Relaxed structures: Fm-3m Cu(111) on R-3c GaF3(0001)

8 cells of Cu(111) on 2 of GaF3(0001), with [10-1] along [11-20]; the film is strained by −4.3% and −4.3% in the plane and +2.6% along its normal. The learned potential PET-MAD placed the film on the substrate, for up to three pairs of terminations. DFT then relaxed up to 6 Å on each side of the interface, with the rest of the substrate held and the rest of the film rigid, and the same atoms of each slab alone.

The interface (Cu48F54Ga18), relaxed in r2SCAN+rVV10:
120
Lattice="-2.4146 4.1822 0 -7.2437 -4.1822 0 0 0 48" pbc="T T F"
F -2.761 1.756 7.441
Ga -2.942 1.624 9.143
F -4.866 1.696 9.602
F -6.285 -0.956 9.683
F -3.13 -0.043 9.89
F -1.159 1.669 9.881
F -3.103 3.182 10.147
Ga -7.276 -1.469 11.001
Ga -2.387 -1.306 11.039
F -6.594 -2.882 12.002
F -3.976 -1.255 12.032
F -8.738 -1.246 12.145
F -6.412 -0.147 12.142
F -4.171 1.428 12.108
F -1.612 -0.072 12.245
Ga -4.849 0.008 13.171
Ga -0.009 0.009 13.232
F -5.455 -1.404 14.279
F -8.13 0.139 14.303
F -3.324 0.142 14.295
F -5.721 1.26 14.293
F -0.863 1.294 14.315
F -3.064 2.785 14.302
Ga -4.829 -2.788 15.401
Ga -2.415 1.394 15.401
F -6.365 -2.66 16.5
F -3.95 -1.522 16.5
F -6.586 0 16.5
F -1.757 0 16.5
F -3.951 1.522 16.5
F -1.536 2.66 16.5
Ga -7.244 -1.394 17.599
Ga -2.415 -1.394 17.599
F -7.901 -2.788 18.698
F -5.708 -1.266 18.698
F -8.122 -0.128 18.698
F -3.293 -0.128 18.698
F -5.487 1.394 18.698
F -3.293 2.916 18.698
Ga -4.829 0 19.797
Ga 0 0 19.797
F -6.365 -2.916 20.895
F -4.172 -1.394 20.895
F -6.365 0.128 20.895
F -1.536 0.128 20.895
F -3.951 1.266 20.895
F -1.757 2.788 20.895
Ga -4.829 -2.788 21.994
Ga -2.415 1.394 21.994
F -8.102 -2.642 23.058
F -5.696 -1.49 23.062
F -7.894 0.01 23.09
F -3.059 -0.009 23.091
F -5.736 1.512 23.112
F -3.328 2.606 23.107
Ga -7.212 -1.386 24.152
Ga -2.457 -1.403 24.214
F -6.501 -2.785 25.21
F -8.768 -1.304 25.215
F -1.494 -0.112 25.208
F -3.995 -1.236 25.31
F -4.274 1.388 25.33
F -6.42 -0.158 25.358
Ga -9.591 0.011 26.258
Ga -4.901 -0.021 26.476
F -0.803 1.365 27.302
F -3.145 2.842 27.349
F -3.183 0.079 27.353
F -8.21 0.045 27.509
F -5.463 -1.336 27.707
F -5.522 1.201 27.743
Ga -2.375 1.447 28.336
Cu -7.036 -1.342 29.32
Cu -8.264 0.736 29.399
Cu -4.594 -1.287 29.837
Cu -5.773 0.827 29.761
Cu -4.549 2.909 30.239
Cu -3.375 0.791 30.361
Cu -0.894 0.839 30.375
Cu -2.085 2.903 30.385
Cu -6.129 -2.206 31.529
Cu -7.312 -0.111 31.517
Cu -6.081 2.011 32.01
Cu -4.892 -0.084 32.066
Cu -2.413 -0.061 32.397
Cu -3.63 2.044 32.4
Cu -8.388 -2.11 32.513
Cu -9.602 -0.026 32.47
Cu -7.587 1.14 33.8
Cu -6.381 -0.953 33.851
Cu -3.965 -0.951 34.319
Cu -5.175 1.144 34.323
Cu -7.487 -2.99 34.544
Cu -8.7 -0.888 34.544
Cu -2.707 1.172 34.474
Cu -3.914 3.264 34.481
Cu -7.548 -1.623 36.53
Cu -5.133 -1.623 36.53
Cu -8.755 0.468 36.53
Cu -6.341 0.468 36.53
Cu -3.926 0.468 36.53
Cu -1.512 0.468 36.53
Cu -5.133 2.559 36.53
Cu -2.719 2.559 36.53
Cu -6.334 -2.319 38.617
Cu -7.541 -0.228 38.617
Cu -5.126 -0.228 38.617
Cu -2.712 -0.228 38.617
Cu -6.334 1.863 38.617
Cu -3.919 1.863 38.617
Cu -1.505 1.863 38.617
Cu -2.712 3.954 38.617
Cu -7.543 -3.017 40.711
Cu -8.75 -0.926 40.711
Cu -6.335 -0.926 40.711
Cu -3.921 -0.926 40.711
Cu -7.543 1.165 40.711
Cu -5.128 1.165 40.711
Cu -2.713 1.165 40.711
Cu -3.921 3.256 40.711

The strained slab of Fm-3m Cu(111) alone (Cu48), relaxed in r2SCAN+rVV10:
48
Lattice="-2.4146 4.1822 0 -7.2437 -4.1822 0 0 0 24" pbc="T T F"
Cu -7.425 -1.544 6.698
Cu -5.011 -1.544 6.698
Cu -8.633 0.547 6.698
Cu -6.218 0.547 6.698
Cu -3.804 0.547 6.698
Cu -1.389 0.547 6.698
Cu -5.011 2.638 6.698
Cu -2.596 2.638 6.698
Cu -6.236 -2.251 8.806
Cu -7.443 -0.16 8.806
Cu -5.029 -0.16 8.806
Cu -2.614 -0.16 8.806
Cu -6.236 1.931 8.806
Cu -3.821 1.931 8.806
Cu -1.407 1.931 8.806
Cu -2.614 4.022 8.806
Cu -7.487 -2.973 10.918
Cu -8.694 -0.882 10.918
Cu -6.279 -0.882 10.918
Cu -3.865 -0.882 10.918
Cu -7.487 1.209 10.918
Cu -5.072 1.209 10.918
Cu -2.658 1.209 10.918
Cu -3.865 3.3 10.918
Cu -7.49 -1.581 13.042
Cu -5.075 -1.581 13.042
Cu -8.697 0.51 13.042
Cu -6.282 0.51 13.042
Cu -3.868 0.51 13.042
Cu -1.453 0.51 13.042
Cu -5.075 2.601 13.042
Cu -2.66 2.601 13.042
Cu -6.275 -2.278 15.128
Cu -7.482 -0.186 15.128
Cu -5.068 -0.186 15.128
Cu -2.653 -0.186 15.128
Cu -6.275 1.905 15.128
Cu -3.861 1.905 15.128
Cu -1.446 1.905 15.128
Cu -2.653 3.996 15.128
Cu -7.484 -2.975 17.222
Cu -8.691 -0.884 17.222
Cu -6.277 -0.884 17.222
Cu -3.862 -0.884 17.222
Cu -7.484 1.207 17.222
Cu -5.07 1.207 17.222
Cu -2.655 1.207 17.222
Cu -3.862 3.298 17.222

The interface (Cu48F54Ga18), relaxed in r2SCAN+rVV10:
120
Lattice="-2.4146 4.1822 0 -7.2437 -4.1822 0 0 0 46.08" pbc="T T F"
F -2.35 1.768 6.901
F -6.231 1.09 7.109
F -6.627 -2.893 7.493
Ga -5.06 -2.871 8.292
Ga -2.309 1.433 8.564
F -3.035 -0.051 9.344
F -5.657 -1.535 9.541
F -7.895 -0.137 9.454
F -3.34 2.666 9.459
F -5.805 1.536 9.561
F -0.857 1.457 9.641
Ga -7.169 -1.378 10.64
Ga -4.891 2.735 10.589
F -6.571 -2.794 11.73
F -8.748 -1.25 11.705
F -3.959 -1.239 11.72
F -1.539 -0.184 11.667
F -6.358 -0.098 11.729
F -4.158 1.381 11.695
Ga -4.825 0.012 12.823
Ga -2.424 4.17 12.801
F -5.487 -1.394 13.903
F -8.122 0.128 13.903
F -3.293 0.128 13.903
F -5.708 1.266 13.903
F -0.879 1.266 13.903
F -3.072 2.788 13.903
Ga -4.829 -2.788 15.002
Ga -2.415 1.394 15.002
F -6.365 -2.66 16.101
F -3.95 -1.522 16.101
F -6.586 0 16.101
F -1.757 0 16.101
F -3.951 1.522 16.101
F -1.536 2.66 16.101
Ga -7.244 -1.394 17.2
Ga -2.415 -1.394 17.2
F -7.901 -2.788 18.299
F -5.708 -1.266 18.299
F -8.122 -0.128 18.299
F -3.293 -0.128 18.299
F -5.487 1.394 18.299
F -3.293 2.916 18.299
Ga -4.829 0 19.398
Ga 0 0 19.398
F -6.365 -2.916 20.496
F -4.172 -1.394 20.496
F -6.365 0.128 20.496
F -1.536 0.128 20.496
F -3.951 1.266 20.496
F -1.757 2.788 20.496
Ga -4.83 -2.772 21.569
Ga -2.418 1.375 21.608
F -8.09 -2.631 22.638
F -5.676 -1.452 22.64
F -7.918 0.026 22.647
F -3.034 -0.039 22.723
F -5.772 1.497 22.747
F -3.352 2.571 22.715
Ga -7.205 -1.331 23.712
Ga -4.88 2.718 23.858
F -6.473 -2.778 24.678
F -8.81 -1.329 24.717
F -1.505 -0.188 24.865
F -6.408 -0.156 24.965
F -4.274 1.397 25.044
F -3.918 -1.189 25.05
Ga -7.135 -4.108 25.721
Ga -4.941 -0.09 26.264
F -5.671 -1.84 26.934
F -8.34 -0.433 26.972
F -0.877 0.997 26.951
Cu -5.107 1.277 28.433
Cu -5.115 -2.855 28.723
Cu -3.897 -0.756 28.693
Cu -6.33 -0.761 28.84
Cu -7.572 -2.885 28.912
Cu -8.776 -0.792 28.928
Cu -1.543 -0.826 28.896
Cu -2.749 1.299 28.853
Cu -3.868 -2.17 30.748
Cu -6.295 -2.167 30.889
Cu -7.499 -0.06 30.891
Cu -5.086 -0.073 30.863
Cu -2.695 -0.08 30.924
Cu -3.898 2.001 30.92
Cu -0.271 -0.075 30.966
Cu -1.481 2.015 30.952
Cu -6.235 -3.524 33.03
Cu -7.445 -1.429 33.02
Cu -5.03 -1.44 32.968
Cu -2.627 -1.44 33.005
Cu -6.241 0.662 32.978
Cu -3.835 0.653 33.023
Cu -1.419 0.654 33.041
Cu -2.625 2.745 33.044
Cu -7.435 -2.818 35.139
Cu -5.02 -2.818 35.139
Cu -8.642 -0.727 35.139
Cu -6.228 -0.727 35.139
Cu -3.813 -0.727 35.139
Cu -1.398 -0.727 35.139
Cu -5.02 1.365 35.139
Cu -2.606 1.365 35.139
Cu -6.231 -2.127 37.226
Cu -3.817 -2.127 37.226
Cu -7.439 -0.035 37.226
Cu -5.024 -0.035 37.226
Cu -2.61 -0.035 37.226
Cu -0.195 -0.035 37.226
Cu -3.817 2.056 37.226
Cu -1.402 2.056 37.226
Cu -6.23 -3.519 39.32
Cu -7.437 -1.428 39.32
Cu -5.023 -1.428 39.32
Cu -2.608 -1.428 39.32
Cu -6.23 0.663 39.32
Cu -3.816 0.663 39.32
Cu -1.401 0.663 39.32
Cu -2.608 2.754 39.32
